Relaxed surfaces of Co2FeSn (Fm-3m)

Miller indices refer to the conventional cell with roughly a = 6.0 Å. A slab's termination, or an adsorbate's site, needn't be the most stable one. Unless it was free, the lattice is the bulk crystal's, which may come from another functional.

A (100) slab (16 Co, 8 Fe and 8 Sn atoms, net moment 51.5 μB), relaxed in r2SCAN:
32
Lattice="4.2152 0 0 0 8.4304 0 0 0 26.2024" pbc="T T F"
Sn 2.108 4.634 6.801
Co 0 6.186 7.604
Sn 2.108 2.074 8.443
Co 2.108 6.403 8.739
Fe 0 4.207 8.813
Fe 0 8.314 8.774
Co 0 2.079 10.103
Co 2.108 4.276 10.08
Co 0 6.318 10.123
Co 2.108 8.387 10.084
Fe 2.108 2.102 11.558
Sn 0 4.197 11.632
Fe 2.108 6.323 11.592
Sn 0 8.429 11.642
Co 2.108 0.008 13.102
Co 0 2.1 13.101
Co 2.108 4.218 13.092
Co 0 6.32 13.11
Fe 0 0.005 14.644
Sn 2.108 2.109 14.56
Fe 0 4.215 14.611
Sn 2.108 6.341 14.57
Co 2.108 0.029 16.099
Co 0 2.151 16.118
Co 2.108 4.22 16.079
Co 0 6.262 16.123
Fe 2.108 2.224 17.428
Fe 2.108 6.331 17.39
Co 0 4.135 17.463
Sn 0 0.033 17.759
Co 2.108 4.352 18.598
Sn 0 5.904 19.402

A (331) slab (32 Co, 16 Fe and 16 Sn atoms, net moment 96.2 μB), relaxed in r2SCAN:
64
Lattice="8.4304 0 0 2.1076 9.1868 0 0 0 25.2207" pbc="T T F"
Sn 2.115 5.872 7.237
Fe 2.108 8.788 7.407
Sn 6.323 6.149 7.651
Co 4.068 7.393 7.744
Co 8.583 7.388 7.746
Co 4.192 4.874 8.32
Co 8.457 4.877 8.305
Fe 2.097 3.469 8.656
Fe 6.337 3.493 8.665
Co 8.432 1.942 8.849
Sn 2.185 0.526 8.915
Sn 6.249 0.53 8.916
Co 4.215 2.107 8.913
Co 6.325 8.158 9.48
Co 2.107 8.147 9.558
Fe 4.21 6.77 9.976
Fe 8.435 6.766 9.979
Co 2.099 5.377 10.211
Co 6.332 5.346 10.257
Sn 4.206 3.921 10.642
Sn 8.441 3.861 10.595
Co 2.115 2.372 10.883
Co 6.317 2.392 10.86
Fe 4.212 0.941 11.152
Fe 8.435 0.932 11.175
Co 4.204 8.745 11.496
Co 8.442 8.741 11.492
Sn 6.326 7.313 11.93
Sn 2.105 7.278 11.985
Co 8.418 5.813 12.295
Co 4.228 5.853 12.311
Fe 6.333 4.348 12.623
Fe 2.097 4.355 12.598
Co 4.202 2.85 12.91
Co 8.443 2.89 12.926
Sn 6.326 1.426 13.236
Sn 2.104 1.391 13.291
Co 6.334 9.145 13.725
Co 10.526 9.149 13.729
Fe 8.425 7.771 14.046
Fe 4.219 7.762 14.069
Co 6.315 6.331 14.338
Co 2.113 6.311 14.361
Sn 4.224 4.782 14.579
Sn 8.42 4.842 14.625
Co 6.332 3.326 15.01
Co 2.099 3.357 14.964
Fe 4.22 1.933 15.245
Fe 8.426 1.937 15.242
Co 2.106 0.545 15.741
Co 6.324 0.556 15.663
Co 4.215 6.597 16.308
Sn 2.182 8.173 16.305
Sn 6.245 8.177 16.306
Co 8.429 6.761 16.372
Fe 2.093 5.211 16.555
Fe 6.334 5.235 16.564
Co 4.239 3.83 16.901
Co 8.404 3.826 16.915
Co 4.362 1.311 17.476
Co 8.278 1.316 17.475
Sn 2.108 2.554 17.57
Fe 8.43 9.102 17.814
Sn 6.316 2.831 17.983

A (311) slab (24 Co, 12 Fe and 12 Sn atoms, net moment 74.1 μB), relaxed in r2SCAN:
48
Lattice="7.3009 0 0 2.4336 8.0715 0 0 0 25.0642" pbc="T T F"
Sn 2.623 3.713 7.083
Co 3.653 7.871 7.644
Co 7.467 4.284 7.891
Fe 3.337 1.105 8.213
Fe 4.909 5.109 8.234
Co 1.192 2.052 8.522
Co 2.499 5.842 8.558
Sn 5.968 2.397 8.671
Sn 7.367 6.724 8.67
Co 4.918 7.251 9.429
Co 3.682 3.29 9.453
Fe 7.285 0.012 9.773
Fe 1.241 4.089 9.933
Co 4.809 0.73 10.27
Co 6.123 4.762 10.262
Sn 2.358 1.482 10.762
Sn 3.642 5.487 10.81
Co 7.226 2.216 11.129
Co 8.479 6.281 11.143
Fe 4.898 2.93 11.623
Fe 6.115 6.948 11.617
Co 2.448 3.661 12.137
Co 3.616 7.712 12.06
Sn 6.066 0.377 12.523
Sn 7.319 4.392 12.541
Co 3.636 1.109 12.927
Co 4.902 5.129 13.004
Fe 1.186 1.839 13.441
Fe 2.402 5.893 13.447
Co 6.159 2.553 13.935
Co 7.339 6.56 13.921
Sn 3.727 3.287 14.302
Sn 4.876 7.354 14.254
Co 7.262 0.007 14.802
Co 1.275 4.039 14.794
Fe 4.843 0.68 15.131
Fe 6.1 4.757 15.291
Co 2.402 1.479 15.611
Co 3.6 5.59 15.635
Sn 7.417 2.372 16.393
Sn 8.452 6.117 16.395
Co 4.892 2.718 16.542
Co 6.018 6.999 16.506
Fe 3.609 7.732 16.83
Fe 2.747 3.664 16.851
Co 5.918 0.485 17.173
Co 4.865 4.97 17.421
Sn 3.461 1.057 17.981
